Relaxed surfaces of NiPdSi2 (Pmn21)

Miller indices refer to the conventional cell with roughly a = 3.4 Å, b = 5.4 Å, c = 5.9 Å. A slab's termination, or an adsorbate's site, needn't be the most stable one. Unless it was free, the lattice is the bulk crystal's, which may come from another functional.

A (101) slab (8 Ni, 8 Pd and 16 Si atoms), relaxed in r2SCAN with the first 12 atoms held:
32
Lattice="5.387 0 0 0 6.7808 0 0 0 25.0132" pbc="T T F"
Ni 1.325 0.955 10.888
Ni 4.062 4.346 10.888
Pd 3.991 1.562 11.238
Pd 1.396 4.952 11.238
Si 0.375 2.88 12
Si 5.012 6.27 12
Si 2.254 1.245 13.014
Si 3.133 4.636 13.014
Ni 4.062 2.649 13.825
Ni 1.325 6.04 13.825
Pd 1.396 3.256 14.175
Pd 3.991 6.646 14.175
Si 3.147 0.958 7.302
Si 2.24 4.349 7.302
Ni 1.377 2.375 8.19
Ni 4.01 5.765 8.19
Pd 3.987 3.04 8.275
Pd 1.4 6.43 8.275
Si 5.028 0.997 8.999
Si 0.359 4.387 8.999
Si 2.309 2.947 10.129
Si 3.078 6.337 10.129
Si 0.366 1.194 14.922
Si 5.021 4.585 14.922
Si 3.11 3.127 16.011
Si 2.277 6.517 16.011
Ni 4.127 1.145 16.644
Ni 1.26 4.536 16.644
Pd 1.374 1.817 16.997
Pd 4.013 5.208 16.997
Si 4.927 3.104 17.725
Si 0.46 6.495 17.725

A (111) slab (10 Ni, 10 Pd and 20 Si atoms), relaxed in r2SCAN with the first 12 atoms held:
40
Lattice="6.3657 0 0 1.807 6.5356 0 0 0 26.8991" pbc="T T F"
Si 2.166 2.389 11.234
Ni 6.189 2.798 12.023
Pd 5.226 0.176 12.297
Si 2.852 0.503 13.024
Ni 2.97 5.445 13.292
Si 4.5 3.565 13.445
Si 6.993 4.572 13.454
Pd 2.126 2.79 13.633
Si 0.359 1.129 13.813
Ni 4.382 1.537 14.602
Pd 5.226 5.451 14.876
Si 2.852 5.779 15.603
Pd 2.092 2.407 7.459
Si 6.129 2.774 7.802
Si 2.276 0.217 8.207
Si 1.676 6.043 8.292
Ni 4.544 1.182 8.362
Pd 5.715 5.078 8.478
Si 3.854 3.464 8.588
Ni 1.647 4.051 9.527
Pd 0.608 1.423 9.783
Si 4.639 1.756 10.503
Ni 2.962 0.154 10.704
Si 6.291 4.826 10.84
Si 2.433 5.811 10.851
Pd 3.943 4.037 11.06
Ni 7.526 4.207 15.897
Si 2.711 2.328 16.041
Si 5.211 3.305 15.999
Pd 6.722 1.534 16.212
Si 6.723 6.423 16.394
Ni 2.617 0.304 17.156
Pd 3.482 4.211 17.385
Ni 5.768 3.177 18.297
Si 7.509 4.655 18.306
Pd 5.045 0.513 18.643
Si 3.322 2.127 18.604
Si 0.968 1.589 18.773
Si 5.079 5.316 18.924
Ni 2.889 5.942 19.141

A (011) slab (6 Ni, 6 Pd and 12 Si atoms), relaxed in r2SCAN with the first 8 atoms held:
24
Lattice="3.3916 0 0 0 7.9685 0 0 0 24.7293" pbc="T T F"
Ni 1.696 1.559 11.11
Ni 0 5.573 11.141
Si 1.696 3.977 11.346
Si 1.696 7.248 11.912
Si 0 1.219 12.682
Si 0 4.578 13.344
Pd 1.696 2.846 13.547
Pd 0 6.896 13.62
Si 1.696 0.301 7.301
Ni 0 1.903 7.347
Ni 1.696 5.925 7.299
Si 1.696 3.628 7.692
Si 0 5.513 8.653
Si 0 0.945 9.357
Pd 1.696 7.209 9.613
Pd 0 3.286 9.665
Ni 1.696 5.216 15.021
Ni 0 1.226 15.066
Si 1.696 7.631 15.353
Si 1.696 3.008 15.926
Si 0 4.932 16.664
Si 0 0.286 17.301
Pd 0 2.632 17.485
Pd 1.696 6.554 17.494

A (001) slab (12 Ni, 12 Pd and 24 Si atoms), relaxed in r2SCAN with the first 24 atoms held:
48
Lattice="5.387 0 0 0 6.7832 0 0 0 30.987" pbc="T T F"
Pd 3.991 1.696 11.49
Pd 3.991 5.087 11.49
Si 2.254 0 12.104
Si 2.254 3.392 12.104
Si 0.375 1.696 13.012
Si 0.375 5.087 13.012
Ni 4.062 0 13.725
Ni 4.062 3.392 13.725
Pd 1.396 0 14.426
Pd 1.396 3.392 14.426
Si 3.133 1.696 15.039
Si 3.133 5.087 15.039
Si 5.012 0 15.948
Si 5.012 3.392 15.948
Ni 1.325 1.696 16.661
Ni 1.325 5.087 16.661
Pd 3.991 1.696 17.362
Pd 3.991 5.087 17.362
Si 2.254 0 17.975
Si 2.254 3.392 17.975
Si 0.375 1.696 18.883
Si 0.375 5.087 18.883
Ni 4.062 0 19.597
Ni 4.062 3.392 19.597
Si 5 5.084 7.307
Si 0.463 1.693 7.406
Ni 4.182 0.288 8.107
Ni 4.181 3.097 8.108
Pd 1.397 3.685 8.379
Pd 1.398 6.482 8.374
Si 2.729 1.692 9.065
Si 3.237 5.084 9.11
Si 5.171 3.4 10.14
Si 5.173 6.775 10.138
Ni 1.293 1.695 10.837
Ni 1.324 5.089 10.834
Pd 1.415 6.78 20.244
Pd 1.389 3.395 20.306
Si 3.186 1.702 20.923
Si 3.188 5.082 20.927
Si 5.022 0.001 21.912
Ni 1.471 1.38 22.505
Si 0.382 3.394 22.494
Ni 1.471 5.407 22.508
Pd 4.062 1.919 23.168
Pd 4.061 4.866 23.172
Si 2.721 0.002 23.789
Si 2.283 3.391 23.848

A (102) slab (10 Ni, 10 Pd and 20 Si atoms), relaxed in r2SCAN with the first 16 atoms held:
40
Lattice="5.387 0 0 0 8.9715 0 0 0 24.9554" pbc="T T F"
Si 3.133 4.145 10.47
Ni 4.062 2.003 10.586
Pd 1.396 2.461 11.115
Si 0.375 0.253 11.156
Si 2.254 7.348 11.579
Ni 1.325 5.206 11.696
Pd 3.991 5.664 12.225
Si 5.012 3.457 12.266
Si 3.133 1.58 12.689
Ni 4.062 8.41 12.806
Pd 1.396 8.868 13.335
Si 0.375 6.661 13.376
Si 2.254 4.784 13.799
Ni 1.325 2.642 13.915
Pd 3.991 3.1 14.445
Si 5.012 0.893 14.486
Si 2.324 3.084 7.365
Ni 1.225 1.08 7.638
Si 5.035 8.312 7.801
Pd 4.007 1.559 7.862
Si 3.281 6.644 8.244
Ni 4.054 4.395 8.471
Pd 1.484 4.98 8.684
Si 0.324 2.817 8.838
Ni 1.355 7.717 9.395
Si 2.353 0.839 9.471
Si 5.117 5.94 9.943
Pd 4.021 8.137 10.105
Ni 4.049 5.923 14.855
Si 3.092 8.057 14.996
Si 0.254 4.259 15.623
Pd 1.425 6.364 15.622
Ni 1.281 0.215 16.098
Si 2.355 2.244 16.142
Pd 4.05 0.58 16.66
Si 4.901 7.272 16.716
Ni 4.146 3.305 17.101
Si 3.412 5.469 17.08
Si 0.422 1.871 17.59
Pd 1.498 4.038 17.56
